Relaxed structures: amorphous Ge25Si8S34Se33

A learned potential made each cell by melting and quenching, and DFT then relaxed it at 0 K.

A cell of the glass, with its volume free (25 Ge, 34 S, 33 Se and 8 Si atoms), relaxed in r2SCAN+rVV10:
100
Lattice="14.2125 0 0 0 14.2125 0 0 0 14.2125" pbc="T T T"
Se 11.012 2.254 0.146
Ge 5.238 11.933 0.155
S 7.327 6.677 0.351
Se 6.267 9.814 0.392
Ge 9.205 4.474 0.737
S 9.9 8.647 1.024
Ge 8.455 10.363 1.135
S 12.622 13.002 1.077
S 8.006 0.622 1.176
S 12.914 2.571 1.208
S 1.594 0.748 1.476
Ge 10.07 1.007 1.966
Se 13.116 7.63 2.225
S 1.466 11.445 2.17
Se 5.036 13.215 2.164
Ge 0.293 13.329 2.328
S 11.135 13.282 2.441
Se 10.595 5.187 2.612
Ge 3.393 11.907 3.223
Se 8.085 11.213 3.34
S 4.218 9.851 3.502
S 7.131 4.21 3.562
S 2.272 6.99 3.808
S 14.049 4.33 3.893
Si 9.243 4.068 4
Ge 0.091 6.542 3.951
Si 11.994 8.322 4.101
Se 12.013 10.602 4.081
Se 10.018 1.885 4.153
S 9.917 7.948 4.415
S 13.776 13.508 4.432
Se 6.492 7.607 4.623
Ge 9.763 10.159 4.633
S 4.278 2.83 4.83
Ge 2.703 8.92 4.869
S 3.116 12.986 5.164
S 0.808 10.01 5.332
Ge 7.148 5.468 5.433
Ge 1.049 12.251 5.54
S 13.097 7.34 5.654
S 9.274 4.949 5.949
S 1.017 1.803 5.996
Ge 0.078 3.855 6.08
S 6.175 10.883 6.23
S 7.218 1.657 6.394
Si 2.776 2.903 6.371
Si 5.824 8.781 6.493
Si 5.476 2.856 6.601
Se 1.974 4.964 6.931
Se 9.893 10.802 6.932
Se 3.634 8.423 7.007
S 5.885 4.874 7.191
Se 12.309 4.136 7.273
Ge 7.72 10.511 7.8
Se 0.38 11.937 7.813
S 3.987 2.153 7.959
S 7.074 8.363 8.172
Se 9.742 14.173 8.167
Ge 8.119 1.672 8.463
Se 13.278 13.73 8.603
Se 0.427 7.571 8.952
S 10.861 7.637 9.091
Se 9.184 3.627 9.369
Ge 12.502 2.97 9.476
S 0.889 2.425 9.655
Se 7.262 11.695 9.839
Se 6.36 1.541 10.039
Ge 9.347 12.814 10.1
Ge 12.696 6.961 10.208
Se 2.763 13.73 10.173
Ge 0.492 0.308 10.321
Se 3.407 4.719 10.337
Se 11.195 11.324 10.291
Se 3.898 8.123 10.503
Si 1.593 8.413 10.729
Ge 7.292 3.587 10.816
S 6.761 5.791 10.805
Ge 10.578 9.055 10.821
Se 1.137 10.592 10.997
Se 12.665 4.782 11.073
Ge 3.564 11.168 11.104
Ge 2.246 2.981 11.371
Se 9.512 0.284 11.802
Si 3.247 6.401 11.874
Se 8.473 8.745 11.87
Se 3.311 0.919 12.001
Se 12.446 8.404 12.113
Se 13.593 0.111 12.433
S 1.337 7.131 12.46
S 6.237 13.256 12.856
S 6.924 3.305 13.012
Ge 6.317 5.466 12.96
S 10.338 5.769 13.313
Se 1.328 3.62 13.423
Se 3.143 11.401 13.482
Si 9.131 7.433 13.646
Ge 8.319 13.517 13.598
S 4.248 5.959 13.681
S 9.534 11.709 13.916
Ge 0.269 1.608 14.098

A cell of the glass, with its volume free (25 Ge, 34 S, 33 Se and 8 Si atoms), relaxed in r2SCAN+rVV10:
100
Lattice="14.1472 0 0 0 14.1472 0 0 0 14.1472" pbc="T T T"
Se 7.065 7.313 0.162
Se 3.531 7.914 0.247
Ge 8.967 2.171 0.267
Se 7.051 3.576 0.324
Se 11.27 11.912 0.478
S 8.264 0.106 0.736
Ge 9.434 7.942 0.768
S 10.029 5.768 0.886
Si 0.515 3.776 0.979
S 4.161 13.506 1.107
S 0.025 9.391 1.266
Si 10.071 13.536 1.594
S 0.607 5.948 1.716
S 0.477 13.091 1.663
S 11.554 0.906 1.779
Se 10.342 2.726 2.117
Se 3.901 4.485 2.052
Ge 2.847 6.587 2.094
Si 10.972 11.023 2.537
Si 0.406 11.12 2.469
Ge 2.526 13.093 2.567
Se 10.409 8.784 2.704
S 0.254 2.865 2.902
Se 6.233 9.982 2.901
S 9.531 12.396 3.321
S 2.313 11.04 3.446
Ge 13.958 4.876 3.703
S 6.276 2.734 3.938
S 11.827 5.427 3.927
Se 12.779 10.944 3.942
Se 6.541 6.389 3.995
Se 3.111 0.625 4.124
Ge 5.034 4.571 4.165
Se 2.872 7.727 4.154
Ge 5.183 8.316 4.243
Si 6.7 10.695 5.046
S 6.502 12.817 5.141
S 9.003 1.995 5.383
Se 8.699 8.146 5.729
S 8.719 10.366 5.694
Se 0.652 5.505 5.786
Se 3.627 4.263 6
Ge 12.517 6.14 5.967
Ge 6.954 2.506 6.077
S 5.314 9.514 6.145
S 0.24 12.973 6.11
S 12.255 1.94 6.21
Ge 2.26 13.952 6.182
Se 12.26 8.42 6.422
Ge 10.255 1.426 7.119
Ge 5.607 13.227 7.149
S 7.122 4.375 7.233
S 9.861 13.408 7.209
Ge 13.721 0.624 7.261
S 3.508 12.482 7.306
S 5.641 1.278 7.439
Se 1.666 1.661 7.556
S 11.42 5.247 7.656
Ge 5.003 4.837 7.914
Se 8.67 7.813 8.027
S 5.106 6.991 8.245
Ge 11.022 7.418 8.204
S 11.631 10.886 8.229
S 6.657 12.15 8.821
Se 0.909 9.849 8.871
Ge 11.098 12.882 8.968
Se 9.924 2.575 9.162
S 12.812 0.189 9.292
S 1.529 6.269 9.269
Se 4.19 3.554 9.666
Ge 12.922 9.949 9.831
Ge 1.759 8.174 10.34
Se 0.637 3.128 10.381
Se 11.92 7.84 10.35
Ge 5.115 6.988 10.607
Se 6.994 8.811 10.63
Si 9.131 1.146 10.776
S 3.751 8.915 10.847
Ge 6.279 13.196 10.79
Ge 0.359 13.071 10.916
S 7.023 1.182 10.966
Ge 2.403 4.876 10.953
Se 9.976 13.174 11.041
Se 4.039 13.572 11.471
Se 8.663 5.637 11.628
Se 12.856 11.341 11.69
Si 8.15 7.807 12.158
S 0.497 8.004 12.263
Se 10.18 2.414 12.397
Se 7.41 11.901 12.431
Ge 0.249 2.412 12.518
Se 13.536 0.26 12.765
S 9.758 8.989 12.993
S 1.962 11.287 13.04
Se 5.667 10.573 13.266
Ge 3.972 12.192 13.424
Se 12.918 3.9 13.74
Ge 1.583 9.209 13.78
Si 8.29 5.353 13.852
S 2.001 2.823 14.005

A cell of the glass, with its volume free (25 Ge, 34 S, 33 Se and 8 Si atoms), relaxed in r2SCAN+rVV10:
100
Lattice="14.4366 0 0 0 14.4366 0 0 0 14.4366" pbc="T T T"
S 13.556 13.283 0.363
Se 8.576 2.803 0.481
Se 6.004 4.798 0.627
Se 0.234 2.567 1.016
S 11.669 4.791 1.12
Se 3.32 13.648 1.416
Ge 13.675 0.588 1.735
S 1.493 10.879 1.724
Se 10.072 14.065 1.733
Ge 4.705 1.085 1.765
Se 13.972 7.223 1.806
Se 3.03 6.271 1.882
Ge 8.39 7.818 1.903
Ge 10.201 3.424 2.038
Se 9.712 9.786 2.077
Si 14.266 12.183 2.079
S 3.304 2.666 2.41
Se 6.103 8.092 2.445
Ge 4.533 4.536 2.502
Ge 0.141 9.322 2.662
Se 11.381 1.209 2.814
S 12.862 10.759 2.779
Se 6.756 11.853 2.938
S 6.452 0.929 3.156
Se 9.965 6.577 3.243
S 0.115 13.861 3.433
S 9.269 4.542 3.73
Ge 0.121 6.53 4.023
Ge 6.357 9.798 4.06
S 5.939 4.669 4.204
S 1.563 4.91 4.196
Ge 6.101 13.559 4.435
Ge 9.879 10.049 4.452
S 0.857 8.602 4.633
Se 10.398 12.365 4.668
S 12.59 5.682 4.751
S 4.332 9.617 4.994
Se 3.893 13.471 5.302
S 11.72 9.121 5.366
Se 8.013 9.213 5.645
Se 3.285 2.5 6.135
Ge 0.215 11.901 6.07
Ge 5.09 3.908 6.163
Se 7.565 14.282 6.158
Ge 4.225 11.387 6.346
S 14.347 2.981 6.503
Ge 1.769 4.47 6.569
Ge 12.371 6.333 6.85
S 10.926 8.066 6.94
Ge 11.051 12.468 6.967
S 0.79 14.021 6.985
Se 11.183 0.426 7.057
Se 0.077 7.297 7.317
S 4.828 5.815 7.384
Se 6.912 3.088 7.467
Se 2.232 10.911 7.638
Se 12.912 11.33 7.823
Ge 7.529 12.632 7.841
S 5.803 11.179 7.926
Se 8.475 6.377 8.141
S 9.408 11.442 8.124
Se 11.548 4.675 8.328
Si 6.558 5.134 8.405
Ge 13.596 3.467 8.468
Si 1.77 13.068 8.532
Si 11.479 0.81 9.301
S 3.429 14.171 9.261
Si 0.41 6.594 9.435
S 0.8 4.518 9.652
S 13.323 1.7 9.844
S 2.264 7.546 9.895
S 9.765 1.922 10.01
Se 7.102 13.591 9.975
S 13.108 7.419 10.345
Si 8.367 6.391 10.401
Se 0.769 12.497 10.509
Se 11.29 13.331 10.533
Se 6.347 5.35 10.673
Ge 9.174 14.351 10.807
S 8.721 8.408 11.024
Si 2.668 13.576 11.178
S 9.79 5.377 11.681
Ge 2.435 7.074 12.065
Se 13.437 4.513 12.337
Se 4.237 12.451 12.404
S 2.246 0.727 12.538
Ge 13.364 6.908 12.498
Se 2.846 4.825 12.664
Ge 9.707 7.34 12.734
S 8.517 14.163 12.948
Se 4.339 8.087 13.031
S 0.743 7.982 13.227
S 11.826 1.498 13.297
Se 11.701 8.093 13.72
Si 3.812 14.269 13.703
S 5.371 1.253 14.062
Ge 9.853 0.969 14.183
Ge 12.741 3.349 14.247
Ge 4.154 6.04 14.25
S 8.003 7.512 14.17

A cell of the glass, with its volume free (25 Ge, 34 S, 33 Se and 8 Si atoms), relaxed in r2SCAN+rVV10:
100
Lattice="14.6767 0 0 0 14.6767 0 0 0 14.6767" pbc="T T T"
Se 8.461 12.642 0.147
S 3.251 2.395 0.254
S 2.629 6.897 0.259
S 5.491 14.278 0.448
Ge 9.193 0.215 0.554
S 9.94 4.429 0.691
S 11.394 0.278 0.95
Se 11.128 7.617 1.104
Si 3.922 0.697 1.395
S 2.096 14.29 1.383
Se 8.196 9.488 1.919
Ge 1.954 7.631 2.239
Se 2.375 9.97 2.321
Ge 8.613 11.797 2.33
S 8.279 1.154 2.369
Ge 10.441 5.778 2.402
S 14.382 7.46 2.406
Ge 6.455 14.576 2.431
Se 13.901 13.233 2.529
Ge 11.636 13.805 2.838
S 0.892 3.993 3.017
S 10.745 11.758 2.968
S 4.764 1.073 3.316
Se 12.112 4.439 3.433
S 3.394 6.514 3.541
Ge 14.14 5.61 3.612
Se 8.461 6.106 3.73
Se 6.896 12.662 3.747
Ge 8.627 8.457 3.994
Se 2.463 12.9 4.549
S 11.058 0.434 4.56
Ge 2.119 5.02 4.583
Ge 2.032 10.568 4.575
Ge 0.09 12.829 4.683
S 10.66 8.913 4.856
Se 6.928 9.44 5.293
S 14.596 10.656 5.293
Se 3.426 3.363 5.591
S 3.447 9.149 5.564
Se 0.35 6.059 5.794
Se 5.705 6.08 6.032
Si 11.944 14.08 6.205
S 14.077 14.339 6.168
S 11.235 12.061 6.354
S 11.457 5.82 6.519
Ge 10.774 7.996 6.878
Ge 9.115 4.996 7.115
Ge 6.642 7.97 7.098
Ge 4.532 4.48 7.364
Se 12.773 8.82 7.728
Ge 3.404 9.674 7.703
Se 7.812 13.106 7.759
S 11.194 0.232 8.015
Se 6.237 2.962 8.02
Se 13.705 3.273 8.062
Ge 10.131 12.904 8.115
Se 8.795 7.5 8.223
Se 3.235 11.968 8.184
Ge 12.02 4.86 8.55
S 1.524 8.928 8.677
Se 2.6 1.721 8.824
S 3.089 5.348 8.848
Se 5.401 8.937 8.827
Se 14.111 12.178 8.753
S 10.032 4.035 8.992
Ge 12.567 10.545 9.43
Ge 1.399 11.062 9.351
Ge 4.868 1.767 9.579
Si 7.42 14.098 9.823
S 5.273 14.302 9.866
Se 10.473 11.479 10.02
Se 8.516 1.345 10.05
Si 2.688 3.606 10.095
S 12.824 6.287 10.073
Se 14.035 0.426 10.397
Ge 13.995 2.776 10.382
S 13.382 9.469 11.221
S 0.976 3.996 11.312
Se 4.49 3.186 11.446
S 12.08 3.12 11.492
S 1.983 11.355 11.466
Se 8.032 12.777 11.513
Se 3.227 7.681 11.565
Ge 9.777 0.034 11.834
Si 12.032 5.238 11.753
Se 9.916 5.935 12.245
Se 5.443 7.611 12.348
Ge 0.024 10.876 12.39
Se 5.732 9.923 12.476
Si 0.123 14.632 12.494
S 2.243 14.574 12.57
Se 13.581 12.798 13.203
S 8.684 1.358 13.462
S 13.021 5.724 13.565
Ge 2.55 8.706 13.624
S 14.457 1.443 14.009
S 0.442 9.395 14.005
Si 10.993 5.916 14.252
Se 4.233 10.324 14.264
Si 1.813 0.92 14.4

A cell of the glass, with its volume free (25 Ge, 34 S, 33 Se and 8 Si atoms), relaxed in r2SCAN+rVV10:
100
Lattice="14.4649 0 0 0 14.4649 0 0 0 14.4649" pbc="T T T"
Se 3.243 2.105 0.248
Ge 10.849 13.289 0.241
S 7.6 5.358 0.324
S 3.639 9.585 0.686
S 12.602 12.013 0.773
Se 0.205 0.285 0.944
S 6.822 13.524 1.255
S 6.97 9.599 1.503
Ge 7.935 11.611 1.457
S 10.283 7.505 1.632
S 10.137 0.323 1.696
Ge 2.312 0.686 1.925
Se 11.081 3.935 1.961
Se 14.29 6.997 2.063
Se 3.391 13.083 2.262
Se 5.73 1.934 2.603
Ge 5.441 14.052 2.934
Ge 10.014 5.77 3.043
Ge 12.738 11.488 2.951
S 0.398 10.782 3.082
S 3.483 4.956 3.436
S 9.078 11.537 3.386
Ge 13.906 8.787 3.532
Se 7.733 5.294 3.575
S 11.803 9.564 3.599
Ge 10.004 13.572 3.552
S 11.32 2.729 3.798
Ge 4.062 2.86 4.009
Se 2.108 1.563 4.14
Se 12.178 13.238 4.435
S 14.368 4.42 4.694
Se 8.954 0.613 5.027
Se 11.169 6.337 5.036
Se 5.443 13.241 5.146
Ge 12.198 4.204 5.207
Si 4.074 5.319 5.458
S 0.35 8.252 5.505
Ge 7.385 6.412 5.618
S 5.241 7.061 5.689
Ge 1.92 12.374 5.916
S 4.991 3.441 5.964
Ge 0.433 6.076 6.076
Se 8.402 8.486 6.131
Ge 7.41 13.858 6.331
Se 14.136 11.732 6.741
Se 10.987 10.608 6.99
Se 2.51 5.689 7.077
Se 11.711 3.068 7.223
S 7.666 11.919 7.44
Se 2.635 14.296 7.426
S 7.917 5.297 7.493
Se 3.277 10.787 7.624
S 13.621 6.053 7.928
Se 7.069 1.104 7.96
Ge 8.412 7.354 8.241
Si 9.635 11.936 8.263
S 10.41 13.918 8.3
S 0.699 2.764 8.446
Si 13.398 3.982 8.437
Se 1.881 9.125 8.455
Ge 0.113 10.707 8.775
Ge 11.124 9.538 9.085
Ge 2.717 12.716 9.075
Se 10.549 7.25 9.234
Si 8.792 0.45 9.304
Se 6.716 8.297 9.64
S 13.147 9.506 10.021
S 9.688 10.911 10.139
S 0.89 12.229 10.231
S 9.674 2.152 10.26
S 4.52 13.038 10.358
Si 0.429 3.031 10.54
S 12.904 3.843 10.515
S 8.109 13.783 10.99
S 1.81 4.521 11.229
S 7.356 5.077 11.209
Se 0.78 1.047 11.606
S 3.188 9.772 11.635
Ge 7.237 7.276 11.715
Si 4.105 11.68 11.916
Ge 9.326 0.862 12.071
Se 13.542 6.856 12.626
Se 9.083 8.353 12.745
Se 6.222 11.299 12.685
Se 11.476 0.141 12.821
Si 0.742 5.299 12.887
Ge 8.347 4.194 13.034
Se 10.625 4.87 13.146
S 5.512 7.537 13.118
S 2.742 12.477 13.348
Se 7.856 1.95 13.575
Si 2.461 10.37 13.559
Ge 1.03 1.871 13.839
Se 2.344 6.513 13.959
S 0.426 9.998 13.968
Se 9.236 11.755 13.954
Se 14.087 3.742 14.109
Ge 5.65 9.528 14.134
Ge 9.407 6.592 14.294
Ge 0.405 7.803 14.366

A cell of the glass, with its volume free (25 Ge, 34 S, 33 Se and 8 Si atoms), relaxed in r2SCAN+rVV10:
100
Lattice="14.3135 0 0 0 14.3135 0 0 0 14.3135" pbc="T T T"
S 9.435 1.87 0.023
S 11.558 13.208 0.176
Ge 1.804 1.488 0.318
S 5.139 9.166 0.442
S 2.554 6.727 0.891
Se 10.983 7.463 0.978
Se 0.546 13.925 1.141
Si 9.349 9.039 1.343
S 6.032 5.72 1.44
S 6.174 1.935 1.55
S 12.253 2.261 1.695
Ge 4.558 7.378 1.668
Ge 6.167 14.014 1.696
S 10.003 10.959 1.967
Se 4.017 13.062 2.063
S 1.667 2.614 2.276
Ge 14.118 1.36 2.558
S 0.641 9.515 2.736
Ge 1.855 7.625 2.801
S 9.13 4.855 3.044
Se 7.915 8.608 3.047
Ge 7.435 6.29 3.065
S 6.914 13.407 3.745
Se 0.304 6.274 3.948
Se 3.961 7.969 3.871
Ge 10.859 10.684 4.055
Se 12.774 12.102 4.065
Se 11.513 8.4 4.202
Si 4.837 13.17 4.162
Ge 13.89 8.5 4.44
Se 10.083 0.635 4.467
Se 13.98 1.139 4.92
S 7.166 2.273 5.024
Ge 8.185 4.248 5.001
S 6.639 5.852 5.114
Ge 12.072 14.025 5.291
S 3.986 0.445 5.381
S 4.226 11.518 5.386
Se 9.238 11.445 5.574
Ge 3.265 4.358 6.221
Ge 8.92 1.67 6.28
Se 0.445 9.344 6.441
Si 3.339 13.093 6.483
Se 9.781 3.855 6.712
Se 13.403 5.612 6.889
Se 1.102 12.915 6.872
Ge 10.529 7.256 7.047
S 8.331 8.252 6.991
Si 9.463 9.98 7.335
Se 2.976 6.665 7.422
Ge 0.746 7.221 7.544
S 1.857 3.035 7.631
Se 11.949 13.296 7.591
S 11.394 9.343 7.778
Se 5.156 3.941 7.86
Se 5.297 9.576 7.929
S 8.158 0.496 8.031
S 11.709 0.883 8.684
Se 4.041 13.245 8.771
S 8.645 11.266 8.867
Si 3.317 3.501 9.059
Si 12.884 5.742 9.115
Ge 1.664 12.532 9.128
Si 4.364 10.949 9.429
Se 10.669 6.121 9.489
Ge 7.033 9.903 9.511
Ge 9.647 0.923 9.652
Se 14.169 7.508 9.763
S 13.372 3.824 9.928
Se 2.218 10.408 10.002
Se 7.713 7.759 10.188
S 0.261 13.738 10.331
Se 9.504 3.17 10.387
S 3.535 1.946 10.543
Se 2.66 5.243 10.485
S 5.793 11.12 10.978
Ge 11.688 3.407 11.331
S 11.738 11.509 11.309
S 9.171 13.747 11.292
S 11.145 7.888 11.39
Ge 2.826 3.48 11.999
Se 12.445 1.291 12.058
S 6.664 1.874 12.119
Se 0.546 13.081 12.433
Ge 7.474 7.835 12.514
Ge 11.454 9.738 12.671
Se 5.137 8.025 12.88
Ge 8.222 0.561 12.99
S 8.393 5.871 13.04
Si 12.783 12.194 13.039
S 0.956 2.852 13.075
Ge 10.511 6.556 13.125
Se 11.899 4.687 13.327
Se 3.625 0.38 13.562
S 4.306 4.043 13.623
Se 8.582 9.748 13.57
Ge 5.251 2.072 13.829
S 13.047 10.373 14.136
Ge 11.521 1.099 14.202
Se 7.278 13.008 14.177
